Relaxed structures from a DFT study of these cases:
- Sn in place of one Ru atom in the top plane of the stepped Ru(10-15) surface
- Sn in place of one Ru atom 0.8 Å below the stepped Ru(10-15) surface
- Sn in place of one Ru atom 2.3 Å below the stepped Ru(10-15) surface
- Sn in place of one Ru atom 3.9 Å below the stepped Ru(10-15) surface

They can include metastable forms, forms that only their symmetry keeps from distorting, and reference structures, such as a clean host or a free molecule. Many lattices were held, and may come from another functional. Learned potentials proposed many of the starting structures, and made any amorphous part.

A slab (77 Ru and 1 Sn atoms), relaxed in rev-vdW-DF2 with the first 21 atoms held:
78
Lattice="12.5576 0 0 -0.8766 8.0795 0 0 0 23.3" pbc="T T F"
Ru 1.042 0.113 5.5
Ru 0.75 2.806 5.5
Ru 0.458 5.499 5.5
Ru 6.737 2.093 5.634
Ru 6.444 4.787 5.634
Ru 6.152 7.48 5.634
Ru 11.262 1.222 6.303
Ru 10.97 3.915 6.303
Ru 10.678 6.608 6.303
Ru 4.691 0.509 6.437
Ru 4.399 3.202 6.437
Ru 4.107 5.895 6.437
Ru 8.925 2.331 7.106
Ru 8.632 5.024 7.106
Ru 8.34 7.717 7.106
Ru 2.354 1.618 7.24
Ru 2.061 4.311 7.24
Ru 1.769 7.004 7.24
Ru 6.879 0.746 7.909
Ru 6.587 3.439 7.909
Ru 6.295 6.133 7.909
Ru 0.292 0.031 7.944
Ru 0.003 2.725 7.944
Ru -0.291 5.416 7.943
Ru 4.543 1.852 8.669
Ru 4.239 4.547 8.658
Ru 3.957 7.245 8.669
Ru 10.531 1.144 8.795
Ru 10.24 3.836 8.794
Ru 9.947 6.53 8.792
Ru 2.495 0.271 9.493
Ru 2.207 2.965 9.495
Ru 1.913 5.656 9.495
Ru 8.196 2.256 9.613
Ru 7.903 4.946 9.618
Ru 7.612 7.637 9.614
Ru 0.143 1.377 10.25
Ru -0.437 6.764 10.249
Ru -0.138 4.074 10.252
Ru 6.145 0.666 10.445
Ru 5.856 3.36 10.424
Ru 5.563 6.053 10.424
Ru 10.375 2.486 11.096
Ru 10.083 5.183 11.092
Ru 9.792 7.88 11.095
Ru 3.795 1.767 11.227
Ru 3.514 4.468 11.241
Ru 3.21 7.167 11.227
Ru 8.346 0.908 11.899
Ru 8.049 3.602 11.907
Ru 7.756 6.291 11.905
Ru 1.756 0.19 12.026
Ru 1.455 2.883 12.016
Ru 1.165 5.577 12.018
Ru 6.002 2.028 12.704
Ru 5.703 4.707 12.667
Ru 5.419 7.386 12.704
Ru 11.992 1.303 12.81
Ru 11.7 3.999 12.806
Ru 11.401 6.692 12.81
Ru 3.933 0.427 13.543
Ru 3.617 3.115 13.492
Ru 3.327 5.811 13.491
Ru 9.333 5.102 13.65
Ru 9.616 2.413 13.663
Ru 9.034 7.79 13.661
Ru 1.56 1.529 14.241
Ru 1.273 4.226 14.227
Ru 0.968 6.919 14.241
Ru 7.559 0.821 14.367
Ru 7.361 3.488 14.357
Ru 7.061 6.255 14.357
Ru 11.863 2.657 14.954
Ru 11.573 5.34 14.958
Ru 11.281 8.043 14.958
Ru 5.33 1.875 15.14
Ru 4.731 7.395 15.139
Sn 4.979 4.629 15.49

A slab (77 Ru and 1 Sn atoms), relaxed in rev-vdW-DF2 with the first 21 atoms held:
78
Lattice="12.5576 0 0 -0.8766 8.0795 0 0 0 23.3" pbc="T T F"
Ru 1.042 0.113 5.5
Ru 0.75 2.806 5.5
Ru 0.458 5.499 5.5
Ru 6.737 2.093 5.634
Ru 6.444 4.787 5.634
Ru 6.152 7.48 5.634
Ru 11.262 1.222 6.303
Ru 10.97 3.915 6.303
Ru 10.678 6.608 6.303
Ru 4.691 0.509 6.437
Ru 4.399 3.202 6.437
Ru 4.107 5.895 6.437
Ru 8.925 2.331 7.106
Ru 8.632 5.024 7.106
Ru 8.34 7.717 7.106
Ru 2.354 1.618 7.24
Ru 2.061 4.311 7.24
Ru 1.769 7.004 7.24
Ru 6.879 0.746 7.909
Ru 6.587 3.439 7.909
Ru 6.295 6.133 7.909
Ru 0.291 0.03 7.949
Ru 0 2.723 7.951
Ru -0.291 5.416 7.95
Ru 4.534 1.854 8.652
Ru 4.243 4.551 8.658
Ru 3.951 7.238 8.658
Ru 10.529 1.144 8.792
Ru 10.237 3.836 8.792
Ru 9.944 6.529 8.796
Ru 2.494 0.27 9.489
Ru 2.201 2.962 9.49
Ru 1.917 5.657 9.499
Ru 8.192 2.252 9.619
Ru 7.895 4.947 9.612
Ru 7.604 7.636 9.612
Ru 0.145 1.377 10.257
Ru -0.148 4.069 10.257
Ru -0.438 6.764 10.254
Ru 6.136 0.667 10.418
Ru 5.845 3.36 10.416
Ru 5.56 6.052 10.437
Ru 10.371 2.49 11.091
Ru 10.08 5.184 11.088
Ru 9.788 7.872 11.087
Ru 3.794 1.772 11.23
Ru 3.505 4.467 11.227
Ru 3.213 7.16 11.229
Ru 8.337 0.902 11.896
Ru 8.046 3.601 11.897
Ru 7.723 6.288 11.911
Ru 1.754 0.188 12.008
Ru 1.467 2.884 12.011
Ru 1.169 5.575 12.01
Ru 5.997 2.014 12.687
Ru 5.724 4.718 12.672
Ru 5.434 7.392 12.673
Ru 11.979 1.292 12.823
Ru 11.688 4.006 12.826
Ru 11.398 6.688 12.834
Ru 3.915 0.435 13.541
Ru 3.628 3.107 13.54
Ru 3.333 5.808 13.516
Ru 9.394 5.067 13.616
Ru 9.092 7.84 13.615
Ru 9.626 2.408 13.657
Ru 1.572 1.534 14.217
Ru 1.282 4.225 14.222
Ru 1.007 6.914 14.223
Ru 7.557 0.882 14.363
Ru 7.28 3.455 14.362
Ru 11.877 2.653 14.971
Ru 11.627 5.349 14.988
Sn 7.279 6.24 14.959
Ru 11.337 8.048 14.986
Ru 5.311 1.938 15.121
Ru 5.021 4.629 15.078
Ru 4.729 7.326 15.078

A slab (77 Ru and 1 Sn atoms), relaxed in rev-vdW-DF2 with the first 21 atoms held:
78
Lattice="12.5576 0 0 -0.8766 8.0795 0 0 0 23.3" pbc="T T F"
Ru 1.042 0.113 5.5
Ru 0.75 2.806 5.5
Ru 0.458 5.499 5.5
Ru 6.737 2.093 5.634
Ru 6.444 4.787 5.634
Ru 6.152 7.48 5.634
Ru 11.262 1.222 6.303
Ru 10.97 3.915 6.303
Ru 10.678 6.608 6.303
Ru 4.691 0.509 6.437
Ru 4.399 3.202 6.437
Ru 4.107 5.895 6.437
Ru 8.925 2.331 7.106
Ru 8.632 5.024 7.106
Ru 8.34 7.717 7.106
Ru 2.354 1.618 7.24
Ru 2.061 4.311 7.24
Ru 1.769 7.004 7.24
Ru 6.879 0.746 7.909
Ru 6.587 3.439 7.909
Ru 6.295 6.133 7.909
Ru 0.293 0.023 7.941
Ru -0.001 2.731 7.941
Ru -0.29 5.417 7.956
Ru 4.54 1.853 8.663
Ru 4.247 4.55 8.662
Ru 3.957 7.24 8.665
Ru 10.533 1.142 8.808
Ru 10.24 3.842 8.783
Ru 9.95 6.525 8.783
Ru 2.5 0.267 9.494
Ru 2.205 2.965 9.493
Ru 1.919 5.657 9.496
Ru 8.176 2.252 9.617
Ru 7.892 4.942 9.61
Ru 7.594 7.636 9.615
Ru 0.169 1.379 10.188
Ru -0.142 4.064 10.256
Ru -0.435 6.768 10.256
Ru 6.163 0.666 10.439
Ru 5.857 3.362 10.43
Ru 5.559 6.05 10.431
Ru 10.331 2.516 11.04
Ru 9.754 7.837 11.04
Ru 10.082 5.181 11.08
Ru 3.792 1.769 11.244
Ru 3.506 4.455 11.234
Ru 3.213 7.17 11.235
Ru 8.372 0.909 11.934
Ru 8.054 3.584 11.923
Ru 7.755 6.304 11.92
Ru 1.798 0.162 12.03
Ru 1.5 2.915 12.031
Ru 1.167 5.574 12.025
Ru 6.008 2.016 12.7
Ru 5.708 4.707 12.703
Ru 5.426 7.396 12.698
Sn 11.939 1.295 12.82
Ru 11.688 4.064 12.834
Ru 11.413 6.615 12.834
Ru 3.345 5.808 13.534
Ru 3.917 0.424 13.557
Ru 3.63 3.117 13.553
Ru 9.371 5.105 13.606
Ru 9.563 2.459 13.786
Ru 8.994 7.729 13.786
Ru 1.29 4.235 14.241
Ru 1.001 6.906 14.242
Ru 1.611 1.535 14.291
Ru 7.56 0.819 14.381
Ru 7.251 3.494 14.383
Ru 6.961 6.219 14.38
Ru 11.794 2.742 15.049
Ru 11.633 5.348 15.03
Ru 11.236 7.932 15.047
Ru 5.309 1.935 15.124
Ru 5.023 4.634 15.128
Ru 4.729 7.321 15.119

A slab (77 Ru and 1 Sn atoms), relaxed in rev-vdW-DF2 with the first 21 atoms held:
78
Lattice="12.5576 0 0 -0.8766 8.0795 0 0 0 23.3" pbc="T T F"
Ru 1.042 0.113 5.5
Ru 0.75 2.806 5.5
Ru 0.458 5.499 5.5
Ru 6.737 2.093 5.634
Ru 6.444 4.787 5.634
Ru 6.152 7.48 5.634
Ru 11.262 1.222 6.303
Ru 10.97 3.915 6.303
Ru 10.678 6.608 6.303
Ru 4.691 0.509 6.437
Ru 4.399 3.202 6.437
Ru 4.107 5.895 6.437
Ru 8.925 2.331 7.106
Ru 8.632 5.024 7.106
Ru 8.34 7.717 7.106
Ru 2.354 1.618 7.24
Ru 2.061 4.311 7.24
Ru 1.769 7.004 7.24
Ru 6.879 0.746 7.909
Ru 6.587 3.439 7.909
Ru 6.295 6.133 7.909
Ru -0.012 2.726 7.948
Ru -0.304 5.414 7.947
Ru 0.295 0.029 7.957
Ru 4.245 4.549 8.609
Ru 4.534 1.856 8.663
Ru 3.95 7.239 8.664
Ru 10.524 1.142 8.795
Ru 10.238 3.833 8.799
Ru 9.943 6.533 8.796
Ru 2.493 0.271 9.493
Ru 2.167 2.945 9.458
Ru 1.868 5.666 9.46
Ru 8.19 2.264 9.625
Ru 7.893 4.944 9.623
Ru 7.608 7.628 9.624
Ru 0.133 1.37 10.259
Ru -0.147 4.071 10.255
Ru -0.448 6.767 10.256
Ru 5.905 3.333 10.433
Ru 5.605 6.09 10.432
Ru 6.13 0.665 10.451
Ru 10.372 2.484 11.095
Ru 10.076 5.182 11.097
Ru 9.783 7.877 11.099
Ru 3.803 1.708 11.256
Sn 3.52 4.471 11.292
Ru 3.203 7.23 11.256
Ru 8.336 0.905 11.914
Ru 8.06 3.602 11.921
Ru 7.767 6.29 11.92
Ru 1.755 0.19 12.035
Ru 1.406 2.864 12.049
Ru 1.109 5.585 12.05
Ru 6.014 2.02 12.734
Ru 5.43 7.398 12.734
Ru 11.985 1.306 12.829
Ru 11.684 3.995 12.84
Ru 5.764 4.712 12.783
Ru 11.397 6.688 12.83
Ru 3.939 0.428 13.568
Ru 9.636 2.4 13.653
Ru 3.642 3.095 13.694
Ru 9.339 5.105 13.66
Ru 3.345 5.839 13.692
Ru 9.052 7.801 13.655
Ru 1.556 1.537 14.257
Ru 1.261 4.224 14.264
Ru 0.973 6.909 14.258
Ru 7.575 0.823 14.388
Ru 7.317 3.503 14.401
Ru 7.018 6.226 14.402
Ru 11.871 2.651 14.992
Ru 11.578 5.353 14.992
Ru 11.271 8.039 14.986
Ru 5.36 1.936 15.165
Ru 5.071 4.637 15.176
Ru 4.773 7.335 15.165
